Relaxed structures from a DFT study of interstitial H near the interface of pseudomorphic Al0.25Ga0.75N on GaN(0001)

They can include metastable forms and reference structures, such as a clean host or a free molecule. Learned potentials proposed many of the starting structures, and made any amorphous part.

A periodic cell (Al20Ga140HN160, charge -1), relaxed in r2SCAN:
321
Lattice="12.7344 0 0 0 11.0283 0 0 0 25.7721" pbc="T T T"
N 0 1.843 0.719
N 3.186 1.842 0.673
N 6.371 1.843 0.719
N 9.553 1.841 0.67
N 1.589 4.598 0.721
N 4.782 4.598 0.721
N 7.96 4.596 0.717
N 11.145 4.596 0.716
N 0.001 7.352 0.676
N 3.186 7.355 0.72
N 6.37 7.352 0.676
N 9.553 7.357 0.717
N 1.594 10.11 0.718
N 4.777 10.11 0.718
N 7.965 10.112 0.721
N 11.141 10.112 0.721
Ga 1.599 0.924 1.334
Ga 4.772 0.924 1.334
Ga 7.966 0.925 1.338
Ga 11.139 0.925 1.338
Ga 0.001 3.679 1.35
Ga 3.185 3.674 1.335
Ga 6.37 3.679 1.35
Ga 9.553 3.672 1.336
Ga 1.589 6.439 1.34
Ga 4.782 6.439 1.34
Ga 7.957 6.438 1.338
Ga 11.149 6.438 1.338
Ga 0.001 9.187 1.336
Ga 3.185 9.193 1.346
Ga 6.37 9.187 1.336
Ga 9.553 9.193 1.351
N 1.595 0.923 3.295
N 4.776 0.923 3.295
N 7.963 0.923 3.297
N 11.142 0.923 3.297
N 0.001 3.679 3.304
N 3.185 3.677 3.295
N 6.37 3.679 3.304
N 9.553 3.676 3.295
N 1.592 6.437 3.298
N 4.779 6.437 3.298
N 7.96 6.436 3.296
N 11.146 6.436 3.296
N 0.001 9.191 3.296
N 3.185 9.193 3.302
N 6.37 9.19 3.296
N 9.553 9.192 3.305
Ga 0.002 1.84 3.93
Ga 3.186 1.841 3.931
Ga 6.369 1.84 3.93
Ga 9.553 1.841 3.935
Ga 1.595 4.598 3.93
Ga 4.777 4.598 3.93
Ga 7.962 4.598 3.931
Ga 11.143 4.598 3.931
Ga 0.001 7.355 3.934
Ga 3.186 7.355 3.93
Ga 6.37 7.355 3.934
Ga 9.553 7.353 3.931
Ga 1.593 10.112 3.928
Ga 4.778 10.112 3.928
Ga 7.96 10.112 3.93
Ga 11.146 10.112 3.93
N 0.002 1.84 5.886
N 3.186 1.84 5.887
N 6.37 1.84 5.886
N 9.553 1.841 5.889
N 1.594 4.598 5.886
N 4.777 4.598 5.886
N 7.962 4.598 5.887
N 11.144 4.598 5.887
N 0.002 7.355 5.888
N 3.186 7.354 5.886
N 6.37 7.355 5.888
N 9.553 7.354 5.887
N 1.593 10.112 5.885
N 4.778 10.112 5.885
N 7.961 10.112 5.886
N 11.145 10.112 5.886
Ga 1.593 0.921 6.521
Ga 4.778 0.921 6.521
Ga 7.96 0.921 6.523
Ga 11.145 0.921 6.523
Ga 0.002 3.679 6.522
Ga 3.186 3.679 6.521
Ga 6.369 3.679 6.522
Ga 9.553 3.679 6.524
Ga 1.594 6.436 6.522
Ga 4.777 6.436 6.522
Ga 7.962 6.436 6.524
Ga 11.144 6.436 6.524
Ga 0.002 9.193 6.522
Ga 3.186 9.193 6.522
Ga 6.369 9.193 6.522
Ga 9.553 9.193 6.523
N 1.593 0.922 8.474
N 4.778 0.921 8.474
N 7.961 0.921 8.476
N 11.144 0.921 8.476
N 0.001 3.679 8.477
N 3.185 3.679 8.474
N 6.37 3.679 8.477
N 9.553 3.679 8.476
N 1.594 6.436 8.475
N 4.777 6.436 8.475
N 7.962 6.436 8.476
N 11.144 6.436 8.476
N 0.001 9.193 8.475
N 3.185 9.192 8.477
N 6.37 9.193 8.475
N 9.553 9.192 8.478
Ga 0.002 1.84 9.115
Ga 3.186 1.841 9.111
Ga 6.37 1.84 9.115
Ga 9.553 1.841 9.113
Ga 1.595 4.598 9.114
Ga 4.776 4.598 9.114
Ga 7.963 4.599 9.117
Ga 11.143 4.599 9.117
Ga 0.002 7.354 9.114
Ga 3.186 7.353 9.115
Ga 6.369 7.354 9.114
Ga 9.553 7.354 9.118
Ga 1.592 10.112 9.114
Ga 4.779 10.112 9.114
Ga 7.96 10.112 9.116
Ga 11.145 10.112 9.116
N 0 1.839 11.066
N 3.186 1.841 11.059
N 6.371 1.839 11.066
N 9.553 1.842 11.061
N 1.596 4.599 11.064
N 4.775 4.599 11.064
N 7.964 4.601 11.069
N 11.141 4.601 11.069
N 3.186 7.349 11.067
N 0.001 7.354 11.062
N 6.37 7.354 11.062
N 9.553 7.353 11.071
N 1.591 10.112 11.065
N 4.781 10.112 11.065
N 7.96 10.112 11.067
N 11.146 10.112 11.067
Ga 1.595 0.923 11.707
Ga 4.776 0.922 11.707
Ga 7.964 0.921 11.71
Ga 11.142 0.921 11.71
Ga 0.002 3.681 11.699
Ga 3.185 3.678 11.709
Ga 6.369 3.681 11.699
Ga 9.553 3.678 11.713
Ga 1.591 6.435 11.712
Ga 4.781 6.435 11.712
Ga 7.959 6.438 11.716
Ga 11.146 6.438 11.716
Ga 0.001 9.19 11.711
Ga 3.185 9.191 11.697
Ga 6.37 9.19 11.711
Ga 9.553 9.194 11.705
N 0.001 3.684 13.639
N 6.37 3.684 13.639
N 3.185 9.189 13.636
N 9.553 9.194 13.648
N 1.622 0.94 13.658
N 4.749 0.94 13.658
N 7.996 0.937 13.662
N 11.11 0.937 13.662
N 3.185 3.644 13.66
N 9.553 3.644 13.668
N 1.559 6.449 13.665
N 4.812 6.449 13.665
N 7.93 6.456 13.671
N 11.175 6.457 13.671
N 0 9.155 13.664
N 6.371 9.155 13.664
Al 3.186 1.841 14.267
Ga 6.375 1.845 14.278
Al 9.553 1.841 14.276
Ga 12.73 1.845 14.278
Ga 1.596 4.594 14.296
Ga 4.775 4.594 14.296
Ga 7.96 4.6 14.292
Ga 11.145 4.6 14.292
Ga 3.185 7.347 14.281
Al 0.004 7.356 14.283
Al 6.367 7.356 14.283
Ga 9.553 7.358 14.296
Ga 1.593 10.11 14.283
Ga 4.778 10.11 14.283
Ga 7.959 10.111 14.297
Ga 11.147 10.111 14.297
N 3.186 1.836 16.147
N 9.553 1.845 16.165
N 6.387 1.887 16.217
N 12.718 1.888 16.216
N 1.566 4.569 16.247
N 4.804 4.57 16.247
N 7.932 4.588 16.243
N 11.173 4.588 16.243
N 0.007 7.358 16.173
N 3.186 7.37 16.221
N 6.365 7.357 16.173
N 9.553 7.396 16.247
N 1.626 10.093 16.224
N 4.745 10.092 16.224
N 7.987 10.094 16.248
N 11.118 10.094 16.248
Ga 1.584 0.933 16.823
Ga 4.786 0.933 16.823
Al 6.372 3.68 16.846
Al 12.733 3.68 16.846
Al 3.185 9.175 16.824
Ga 7.968 0.928 16.852
Ga 11.137 0.928 16.852
Ga 3.185 3.644 16.881
Ga 9.553 3.675 16.854
Ga 1.59 6.43 16.857
Ga 4.781 6.43 16.857
Ga 7.952 6.448 16.858
Ga 11.154 6.448 16.858
Ga 0.018 9.193 16.877
Ga 6.353 9.193 16.877
Al 9.553 9.199 16.855
N 1.542 0.983 18.734
N 4.829 0.982 18.734
N 6.384 3.692 18.735
N 12.721 3.692 18.735
N 3.186 9.111 18.679
N 9.553 9.201 18.743
N 8.009 0.942 18.805
N 11.096 0.942 18.805
N 3.185 3.577 18.831
N 9.552 3.648 18.809
N 1.557 6.428 18.811
N 4.814 6.428 18.811
N 7.927 6.468 18.812
N 11.178 6.468 18.812
N 0.031 9.168 18.825
N 6.341 9.168 18.825
Al 9.553 1.843 19.412
Ga 6.39 1.858 19.398
Ga 12.715 1.858 19.398
Ga 1.6 4.561 19.414
Ga 4.77 4.561 19.414
Ga 7.955 4.607 19.413
Ga 11.15 4.608 19.413
Ga 3.185 7.339 19.402
Al 0.016 7.367 19.413
Al 6.356 7.367 19.413
Ga 9.553 7.373 19.414
Ga 7.947 10.108 19.412
Ga 11.158 10.108 19.412
Ga 1.702 10.171 19.444
Ga 4.67 10.17 19.443
Al 3.185 1.68 19.456
H 3.185 0.023 20.055
N 9.553 1.841 21.304
N 6.376 7.351 21.306
N 12.729 7.35 21.306
N 0.002 1.879 21.368
N 3.185 1.888 21.363
N 6.369 1.879 21.368
N 1.556 4.586 21.378
N 4.814 4.586 21.378
N 7.929 4.577 21.374
N 11.175 4.577 21.374
N 3.185 7.395 21.371
N 9.553 7.393 21.376
N 1.588 10.071 21.428
N 4.782 10.071 21.427
N 8 10.094 21.375
N 11.105 10.094 21.375
Ga 1.607 0.92 21.978
Ga 4.763 0.92 21.978
Ga 7.963 0.925 21.97
Ga 11.142 0.925 21.97
Al 0.004 3.677 21.973
Ga 3.185 3.693 21.989
Al 6.366 3.677 21.973
Ga 9.552 3.669 21.972
Ga 1.586 6.445 21.97
Ga 4.785 6.445 21.97
Ga 7.955 6.437 21.973
Ga 11.15 6.437 21.973
Al 3.185 9.2 21.982
Ga 6.385 9.178 21.986
Al 9.552 9.196 21.974
Ga 12.72 9.178 21.986
N 1.625 0.944 23.946
N 4.745 0.943 23.946
N 7.996 0.942 23.934
N 11.109 0.942 23.934
N 9.552 3.637 23.934
N 0.001 3.679 23.872
N 6.369 3.679 23.872
N 1.556 6.459 23.936
N 4.814 6.459 23.936
N 7.928 6.453 23.936
N 11.178 6.453 23.936
N 3.185 9.191 23.883
N 9.552 9.192 23.872
N 3.185 3.652 23.954
N 6.38 9.147 23.952
N 12.724 9.147 23.952
Ga 0.002 1.845 24.532
Al 3.185 1.845 24.539
Ga 6.369 1.845 24.532
Al 9.553 1.839 24.539
Ga 1.588 4.6 24.535
Ga 4.783 4.6 24.535
Ga 7.958 4.594 24.531
Ga 11.147 4.594 24.531
Al -0.001 7.353 24.546
Ga 3.185 7.359 24.533
Al 6.372 7.353 24.546
Ga 9.553 7.359 24.531
Ga 1.593 10.108 24.528
Ga 4.778 10.108 24.528
Ga 7.967 10.11 24.536
Ga 11.138 10.11 24.536

A periodic cell (Al20Ga140HN160, charge -1), relaxed in r2SCAN:
321
Lattice="12.7344 0 0 0 11.0283 0 0 0 25.7721" pbc="T T T"
N 3.178 1.84 0.673
N 6.363 1.842 0.716
N 9.549 1.84 0.673
N 12.73 1.841 0.715
N 1.585 4.595 0.716
N 4.771 4.596 0.72
N 7.956 4.596 0.72
N 11.141 4.595 0.716
N 3.179 7.353 0.721
N 6.363 7.351 0.673
N 9.548 7.353 0.721
N 12.73 7.353 0.672
N 1.587 10.11 0.721
N 4.769 10.108 0.716
N 7.958 10.108 0.716
N 11.139 10.11 0.721
Ga 1.592 0.924 1.337
Ga 4.767 0.922 1.332
Ga 7.959 0.922 1.333
Ga 11.134 0.923 1.338
Ga 3.179 3.671 1.337
Ga 6.363 3.677 1.346
Ga 9.547 3.671 1.337
Ga 12.73 3.676 1.348
Ga 1.582 6.436 1.337
Ga 4.776 6.437 1.339
Ga 7.95 6.437 1.339
Ga 11.144 6.436 1.337
Ga 3.18 9.191 1.347
Ga 6.363 9.186 1.333
Ga 9.547 9.191 1.347
Ga 12.73 9.185 1.339
N 1.589 0.921 3.296
N 4.769 0.921 3.293
N 7.957 0.921 3.293
N 11.137 0.921 3.296
N 3.179 3.675 3.296
N 6.363 3.677 3.302
N 9.547 3.675 3.296
N 12.73 3.677 3.302
N 1.585 6.435 3.296
N 4.773 6.435 3.297
N 7.953 6.435 3.297
N 11.141 6.434 3.296
N 3.179 9.191 3.303
N 6.363 9.189 3.294
N 9.547 9.191 3.303
N 12.73 9.188 3.297
Ga 3.18 1.839 3.932
Ga 6.363 1.838 3.927
Ga 9.546 1.839 3.932
Ga 12.73 1.838 3.93
Ga 1.588 4.596 3.93
Ga 4.77 4.596 3.929
Ga 7.955 4.596 3.929
Ga 11.138 4.596 3.93
Ga 3.179 7.352 3.929
Ga 6.363 7.354 3.933
Ga 9.547 7.352 3.929
Ga 12.73 7.352 3.934
Ga 1.587 10.111 3.93
Ga 4.772 10.111 3.928
Ga 7.954 10.111 3.928
Ga 11.139 10.111 3.93
N 3.179 1.839 5.887
N 6.363 1.838 5.884
N 9.547 1.839 5.887
N 12.73 1.839 5.886
N 1.587 4.596 5.886
N 4.77 4.596 5.885
N 7.955 4.596 5.885
N 11.138 4.596 5.886
N 3.179 7.353 5.886
N 6.363 7.353 5.887
N 9.547 7.353 5.886
N 12.73 7.353 5.888
N 1.587 10.11 5.886
N 4.771 10.11 5.885
N 7.954 10.11 5.885
N 11.139 10.11 5.886
Ga 1.587 0.919 6.522
Ga 4.771 0.919 6.521
Ga 7.954 0.919 6.521
Ga 11.139 0.919 6.522
Ga 3.179 3.677 6.522
Ga 6.363 3.677 6.52
Ga 9.547 3.677 6.522
Ga 12.73 3.677 6.523
Ga 1.587 6.434 6.523
Ga 4.77 6.434 6.521
Ga 7.955 6.434 6.521
Ga 11.138 6.434 6.523
Ga 3.179 9.191 6.521
Ga 6.363 9.192 6.521
Ga 9.546 9.191 6.521
Ga 12.73 9.191 6.523
N 1.587 0.919 8.475
N 4.771 0.92 8.474
N 7.955 0.92 8.474
N 11.139 0.919 8.475
N 3.178 3.677 8.475
N 6.363 3.677 8.475
N 9.547 3.677 8.475
N 12.73 3.677 8.478
N 1.587 6.434 8.476
N 4.77 6.434 8.474
N 7.955 6.434 8.474
N 11.139 6.434 8.476
N 3.179 9.191 8.477
N 6.363 9.191 8.474
N 9.547 9.191 8.477
N 12.73 9.191 8.475
Ga 3.179 1.839 9.112
Ga 6.363 1.838 9.113
Ga 9.547 1.839 9.112
Ga 12.73 1.838 9.115
Ga 1.588 4.597 9.117
Ga 4.77 4.596 9.113
Ga 7.956 4.596 9.113
Ga 11.137 4.597 9.117
Ga 3.179 7.351 9.115
Ga 6.363 7.352 9.112
Ga 9.547 7.351 9.115
Ga 12.73 7.353 9.116
Ga 1.586 10.11 9.115
Ga 4.772 10.11 9.114
Ga 7.954 10.11 9.114
Ga 11.14 10.11 9.115
N 3.178 1.839 11.061
N 6.363 1.836 11.064
N 9.549 1.839 11.061
N 12.73 1.838 11.067
N 1.589 4.599 11.069
N 4.769 4.596 11.064
N 7.957 4.596 11.064
N 11.137 4.599 11.069
N 3.178 7.35 11.067
N 9.548 7.35 11.067
N 6.363 7.35 11.061
N 12.73 7.354 11.066
N 1.584 10.11 11.067
N 4.772 10.11 11.065
N 7.953 10.11 11.065
N 11.142 10.11 11.067
Ga 1.587 0.919 11.71
Ga 4.769 0.92 11.707
Ga 7.957 0.92 11.707
Ga 11.138 0.919 11.71
Ga 3.179 3.677 11.709
Ga 6.363 3.677 11.697
Ga 9.547 3.677 11.709
Ga 12.73 3.678 11.702
Ga 1.586 6.436 11.716
Ga 4.771 6.433 11.71
Ga 7.955 6.433 11.71
Ga 11.14 6.436 11.716
Ga 3.178 9.19 11.7
Ga 6.363 9.188 11.708
Ga 9.547 9.19 11.7
Ga 12.73 9.19 11.716
N 6.363 3.678 13.637
N 12.73 3.678 13.645
N 3.177 9.189 13.64
N 9.549 9.189 13.64
N 1.615 0.935 13.662
N 4.737 0.938 13.658
N 7.989 0.939 13.657
N 11.111 0.935 13.662
N 3.178 3.645 13.662
N 9.548 3.645 13.662
N 4.798 6.447 13.663
N 7.928 6.447 13.663
N 1.556 6.455 13.671
N 11.17 6.455 13.671
N 6.363 9.15 13.659
N 12.73 9.157 13.672
Al 3.174 1.841 14.264
Ga 6.363 1.839 14.281
Al 9.553 1.842 14.264
Ga 12.73 1.84 14.291
Ga 1.588 4.598 14.293
Ga 4.773 4.592 14.294
Ga 7.953 4.592 14.294
Ga 11.138 4.598 14.293
Al 6.363 7.344 14.266
Ga 3.182 7.356 14.297
Ga 9.544 7.356 14.297
Al 12.73 7.356 14.283
Ga 1.591 10.109 14.297
Ga 4.77 10.108 14.283
Ga 7.956 10.108 14.283
Ga 11.135 10.109 14.297
N 3.162 1.848 16.142
N 9.565 1.848 16.142
N 6.364 7.328 16.144
N 6.364 1.87 16.221
N 12.731 1.879 16.242
N 1.556 4.585 16.244
N 4.804 4.567 16.245
N 7.922 4.567 16.245
N 11.171 4.586 16.244
N 3.185 7.392 16.249
N 9.542 7.392 16.249
N 12.731 7.358 16.172
N 1.623 10.092 16.249
N 4.742 10.091 16.223
N 7.984 10.091 16.223
N 11.103 10.092 16.249
Ga 4.752 0.929 16.826
Ga 7.975 0.93 16.826
Al 12.73 3.682 16.849
Ga 6.363 9.164 16.827
Ga 1.595 0.927 16.853
Ga 11.132 0.927 16.853
Ga 3.177 3.667 16.853
Al 6.363 3.655 16.867
Ga 9.549 3.667 16.853
Ga 1.584 6.445 16.858
Ga 4.782 6.428 16.856
Ga 7.945 6.428 16.856
Ga 11.142 6.446 16.858
Al 3.195 9.199 16.869
Al 9.531 9.199 16.869
Ga 12.73 9.19 16.861
N 4.661 0.981 18.736
N 8.067 0.982 18.735
N 12.73 3.686 18.74
N 6.363 9.057 18.737
N 1.605 0.942 18.807
N 11.122 0.942 18.807
N 3.163 3.65 18.807
N 6.363 3.631 18.754
N 9.564 3.65 18.807
N 4.798 6.424 18.81
N 7.928 6.423 18.81
N 1.556 6.467 18.812
N 11.17 6.468 18.812
N 3.212 9.209 18.755
N 9.514 9.209 18.756
N 12.73 9.162 18.814
Ga 6.364 1.717 19.445
Al 3.161 1.848 19.399
Al 9.567 1.848 19.399
Ga 12.731 1.849 19.414
Ga 1.581 4.607 19.413
Ga 4.787 4.562 19.413
Ga 7.94 4.562 19.413
Ga 11.145 4.607 19.413
Al 6.364 7.322 19.399
Ga 3.196 7.378 19.412
Ga 9.531 7.378 19.412
Al 12.731 7.364 19.414
Ga 1.615 10.107 19.412
Ga 11.111 10.107 19.412
Ga 4.875 10.166 19.445
Ga 7.851 10.168 19.446
H 6.363 11.026 20.047
N 3.181 1.838 21.298
N 9.546 1.838 21.298
N 6.364 7.354 21.298
N 12.731 7.353 21.306
N 6.364 1.918 21.427
N 12.731 1.877 21.375
N 1.553 4.575 21.374
N 4.801 4.583 21.378
N 7.926 4.583 21.378
N 11.173 4.575 21.374
N 3.173 7.386 21.377
N 9.554 7.386 21.377
N 1.615 10.091 21.376
N 4.703 10.069 21.428
N 8.025 10.069 21.428
N 11.112 10.091 21.377
Ga 1.598 0.923 21.971
Ga 4.776 0.917 21.974
Ga 7.952 0.917 21.975
Ga 11.129 0.922 21.971
Ga 3.183 3.667 21.971
Al 6.364 3.696 21.989
Ga 9.544 3.666 21.971
Al 12.73 3.675 21.974
Ga 1.581 6.434 21.973
Ga 4.777 6.444 21.969
Ga 7.95 6.444 21.97
Ga 11.146 6.434 21.973
Al 3.163 9.182 21.989
Ga 6.364 9.194 21.974
Al 9.564 9.182 21.989
Ga 12.731 9.186 21.972
N 1.623 0.94 23.935
N 4.734 0.941 23.943
N 7.993 0.941 23.944
N 11.104 0.939 23.935
N 3.179 3.637 23.935
N 9.547 3.636 23.935
N 6.363 3.691 23.888
N 12.73 3.675 23.871
N 1.551 6.451 23.936
N 4.805 6.457 23.935
N 7.922 6.457 23.935
N 11.176 6.451 23.936
N 6.363 9.149 23.944
N 12.73 9.15 23.936
N 3.168 9.184 23.887
N 9.559 9.184 23.887
Al 3.18 1.838 24.542
Ga 6.364 1.847 24.526
Al 9.546 1.838 24.542
Ga 12.731 1.841 24.529
Ga 1.584 4.592 24.53
Ga 4.773 4.599 24.535
Ga 7.954 4.598 24.535
Ga 11.143 4.592 24.53
Ga 3.177 7.354 24.536
Al 6.364 7.354 24.542
Ga 9.55 7.354 24.536
Al 12.731 7.352 24.541
Ga 1.588 10.108 24.536
Ga 4.765 10.106 24.526
Ga 7.962 10.106 24.526
Ga 11.139 10.108 24.536

A periodic cell (Al20Ga140HN160, charge -1), relaxed in r2SCAN:
321
Lattice="12.7344 0 0 0 11.0283 0 0 0 25.7721" pbc="T T T"
N 3.181 1.833 0.676
N 6.365 1.835 0.719
N 9.55 1.833 0.676
N 12.732 1.837 0.717
N 1.586 4.592 0.721
N 4.774 4.59 0.717
N 7.957 4.59 0.717
N 11.144 4.592 0.721
N 12.732 7.349 0.67
N 3.18 7.352 0.718
N 6.365 7.35 0.672
N 9.551 7.352 0.718
N 1.591 10.105 0.716
N 4.769 10.107 0.721
N 7.961 10.107 0.721
N 11.14 10.105 0.716
Ga 1.594 0.918 1.337
Ga 4.768 0.919 1.339
Ga 7.962 0.919 1.339
Ga 11.136 0.918 1.337
Ga 3.181 3.667 1.335
Ga 6.365 3.673 1.345
Ga 9.549 3.667 1.335
Ga 1.584 6.434 1.337
Ga 4.778 6.433 1.333
Ga 7.952 6.433 1.333
Ga 11.146 6.434 1.337
Ga 3.181 9.187 1.349
Ga 6.365 9.182 1.334
Ga 9.55 9.187 1.349
Ga 12.732 9.181 1.336
Ga 12.732 3.673 1.351
N 1.591 0.916 3.296
N 4.771 0.917 3.297
N 7.959 0.917 3.297
N 11.139 0.916 3.296
N 3.181 3.67 3.295
N 6.365 3.673 3.302
N 9.549 3.67 3.295
N 12.732 3.672 3.304
N 1.587 6.431 3.296
N 4.775 6.431 3.294
N 7.955 6.431 3.294
N 11.143 6.431 3.296
N 3.181 9.187 3.304
N 6.365 9.185 3.295
N 9.549 9.187 3.304
N 12.732 9.184 3.295
Ga 3.181 1.835 3.933
Ga 6.365 1.835 3.93
Ga 9.549 1.835 3.933
Ga 12.732 1.833 3.931
Ga 1.591 4.592 3.93
Ga 4.773 4.592 3.928
Ga 7.958 4.592 3.928
Ga 11.14 4.592 3.93
Ga 3.182 7.348 3.929
Ga 6.365 7.349 3.931
Ga 9.549 7.348 3.929
Ga 12.732 7.349 3.934
Ga 1.589 10.106 3.93
Ga 4.774 10.106 3.929
Ga 7.956 10.106 3.929
Ga 11.142 10.106 3.93
N 3.181 1.834 5.888
N 6.365 1.834 5.886
N 9.55 1.834 5.888
N 12.732 1.834 5.886
N 1.59 4.592 5.886
N 4.773 4.591 5.885
N 7.957 4.591 5.885
N 11.141 4.592 5.886
N 3.182 7.348 5.885
N 6.365 7.348 5.886
N 9.549 7.348 5.885
N 12.732 7.349 5.888
N 1.589 10.106 5.886
N 4.774 10.106 5.885
N 7.957 10.106 5.885
N 11.141 10.106 5.886
Ga 1.589 0.915 6.523
Ga 4.774 0.915 6.522
Ga 7.957 0.915 6.522
Ga 11.141 0.915 6.523
Ga 3.182 3.673 6.522
Ga 6.365 3.673 6.521
Ga 9.549 3.673 6.522
Ga 12.732 3.672 6.522
Ga 1.59 6.429 6.522
Ga 4.773 6.429 6.521
Ga 7.957 6.429 6.521
Ga 11.14 6.429 6.522
Ga 3.181 9.187 6.522
Ga 6.365 9.187 6.521
Ga 9.549 9.187 6.522
Ga 12.732 9.187 6.523
N 1.589 0.916 8.476
N 4.773 0.915 8.474
N 7.957 0.915 8.474
N 11.141 0.916 8.476
N 3.181 3.672 8.475
N 6.365 3.672 8.477
N 9.549 3.672 8.475
N 12.732 3.672 8.477
N 1.59 6.429 8.475
N 4.773 6.429 8.474
N 7.958 6.429 8.474
N 11.141 6.429 8.475
N 3.181 9.187 8.477
N 6.365 9.187 8.473
N 9.55 9.187 8.477
N 12.732 9.187 8.476
Ga 3.181 1.834 9.113
Ga 6.365 1.832 9.115
Ga 9.549 1.834 9.113
Ga 12.732 1.833 9.118
Ga 1.591 4.592 9.115
Ga 4.772 4.592 9.114
Ga 7.959 4.592 9.114
Ga 11.14 4.592 9.115
Ga 3.181 7.348 9.114
Ga 6.365 7.349 9.111
Ga 9.549 7.348 9.114
Ga 12.732 7.349 9.113
Ga 1.588 10.107 9.116
Ga 4.775 10.106 9.113
Ga 7.956 10.106 9.113
Ga 11.142 10.107 9.116
N 3.181 1.834 11.062
N 6.365 1.829 11.067
N 9.55 1.834 11.062
N 12.733 1.833 11.071
N 1.591 4.592 11.066
N 4.77 4.592 11.065
N 7.96 4.592 11.065
N 11.139 4.592 11.066
N 3.18 7.347 11.066
N 6.365 7.349 11.059
N 9.551 7.347 11.066
N 12.733 7.35 11.061
N 1.587 10.109 11.068
N 4.776 10.107 11.064
N 7.955 10.107 11.064
N 11.144 10.109 11.068
Ga 1.591 0.918 11.715
Ga 4.77 0.914 11.711
Ga 7.96 0.915 11.711
Ga 11.139 0.918 11.715
Ga 3.181 3.67 11.711
Ga 6.365 3.671 11.696
Ga 9.55 3.67 11.711
Ga 12.732 3.674 11.705
Ga 1.587 6.429 11.709
Ga 4.774 6.431 11.707
Ga 7.956 6.431 11.707
Ga 11.144 6.429 11.709
Ga 3.182 9.189 11.698
Ga 6.365 9.186 11.708
Ga 9.549 9.189 11.698
Ga 12.732 9.186 11.712
N 6.365 3.669 13.635
N 12.732 3.675 13.648
N 3.181 9.192 13.638
N 9.549 9.192 13.638
N 1.621 0.937 13.67
N 4.739 0.929 13.664
N 7.992 0.93 13.664
N 11.11 0.937 13.67
N 3.179 3.635 13.663
N 9.551 3.635 13.663
N 1.555 6.445 13.661
N 4.802 6.449 13.658
N 7.929 6.449 13.658
N 11.175 6.445 13.661
N 6.365 9.152 13.66
N 12.732 9.152 13.667
Al 3.184 1.836 14.283
Ga 6.365 1.827 14.28
Al 9.547 1.836 14.283
Ga 12.732 1.838 14.295
Ga 1.592 4.591 14.296
Ga 4.773 4.59 14.282
Ga 7.957 4.59 14.282
Ga 11.138 4.591 14.296
Al 6.365 7.349 14.267
Al 12.732 7.349 14.276
Ga 3.175 7.353 14.277
Ga 9.555 7.353 14.277
Ga 1.591 10.108 14.292
Ga 4.776 10.102 14.296
Ga 7.955 10.102 14.296
Ga 11.14 10.108 14.292
N 6.365 7.344 16.146
N 3.186 1.838 16.173
N 9.545 1.838 16.173
N 6.365 1.851 16.22
N 12.733 1.876 16.246
N 1.563 4.574 16.247
N 4.806 4.573 16.223
N 7.925 4.573 16.223
N 11.167 4.574 16.247
N 3.164 7.396 16.216
N 9.567 7.396 16.216
N 12.733 7.353 16.165
N 1.619 10.097 16.243
N 4.746 10.078 16.246
N 7.984 10.078 16.246
N 11.112 10.096 16.243
Al 6.365 3.655 16.823
Ga 4.764 6.441 16.822
Ga 7.966 6.441 16.822
Al 3.178 9.189 16.846
Al 9.552 9.189 16.846
Ga 1.599 0.928 16.857
Ga 4.77 0.91 16.857
Ga 7.96 0.911 16.857
Ga 11.132 0.928 16.857
Ga 3.198 3.673 16.877
Ga 9.533 3.673 16.876
Al 12.732 3.679 16.854
Ga 1.583 6.436 16.851
Ga 11.148 6.437 16.851
Ga 6.365 9.152 16.88
Ga 12.732 9.184 16.853
N 6.365 3.592 18.679
N 12.732 3.682 18.743
N 4.721 6.492 18.734
N 8.009 6.491 18.733
N 3.166 9.201 18.735
N 9.564 9.201 18.735
N 1.623 0.949 18.811
N 4.737 0.908 18.81
N 7.993 0.908 18.81
N 11.107 0.948 18.811
N 3.21 3.648 18.824
N 9.52 3.648 18.824
N 1.541 6.451 18.804
N 11.189 6.451 18.804
N 6.365 9.086 18.831
N 12.732 9.157 18.809
Al 3.195 1.847 19.413
Ga 6.365 1.819 19.401
Al 9.535 1.847 19.413
Ga 12.732 1.854 19.414
Ga 1.604 4.588 19.411
Ga 11.127 4.589 19.411
Ga 4.881 4.652 19.443
Ga 7.85 4.651 19.442
Ga 3.16 7.367 19.397
Ga 9.57 7.367 19.397
Al 12.733 7.351 19.411
Ga 1.596 10.117 19.412
Ga 4.78 10.07 19.413
Ga 7.95 10.07 19.413
Ga 11.135 10.116 19.412
Al 6.365 7.188 19.455
H 6.365 5.531 20.055
N 3.175 1.831 21.306
N 9.556 1.831 21.306
N 12.733 7.35 21.303
N 6.365 1.876 21.371
N 12.733 1.873 21.376
N 1.55 4.574 21.374
N 4.768 4.552 21.427
N 7.962 4.551 21.427
N 11.18 4.574 21.374
N 3.182 7.388 21.368
N 6.365 7.397 21.363
N 9.549 7.388 21.368
N 1.621 10.086 21.374
N 4.736 10.095 21.378
N 7.994 10.095 21.378
N 11.109 10.086 21.374
Ga 1.596 0.918 21.973
Ga 4.766 0.926 21.969
Ga 7.965 0.926 21.969
Ga 11.135 0.917 21.973
Ga 3.165 3.659 21.985
Al 6.365 3.681 21.981
Ga 9.565 3.659 21.985
Al 12.732 3.676 21.973
Ga 1.587 6.434 21.969
Ga 4.787 6.429 21.978
Ga 7.943 6.429 21.977
Ga 11.143 6.434 21.969
Al 3.184 9.186 21.972
Ga 6.365 9.202 21.988
Al 9.546 9.186 21.972
Ga 12.732 9.178 21.971
N 1.623 0.934 23.936
N 4.736 0.939 23.936
N 7.994 0.94 23.936
N 11.107 0.934 23.936
N 6.365 3.671 23.882
N 12.732 3.673 23.872
N 1.555 6.45 23.934
N 4.805 6.452 23.945
N 7.925 6.452 23.945
N 11.176 6.45 23.934
N 12.732 9.146 23.933
N 3.181 9.188 23.871
N 9.549 9.188 23.871
N 3.17 3.628 23.951
N 9.56 3.628 23.951
N 6.365 9.161 23.953
Al 3.179 1.833 24.546
Ga 6.365 1.839 24.532
Al 9.552 1.833 24.546
Ga 12.732 1.839 24.531
Ga 1.583 4.591 24.535
Ga 4.773 4.589 24.527
Ga 7.958 4.588 24.528
Ga 11.147 4.591 24.535
Al 12.732 7.348 24.539
Ga 3.181 7.353 24.532
Al 6.365 7.354 24.539
Ga 9.549 7.353 24.532
Ga 1.593 10.103 24.53
Ga 4.768 10.109 24.535
Ga 7.963 10.109 24.535
Ga 11.137 10.103 24.53
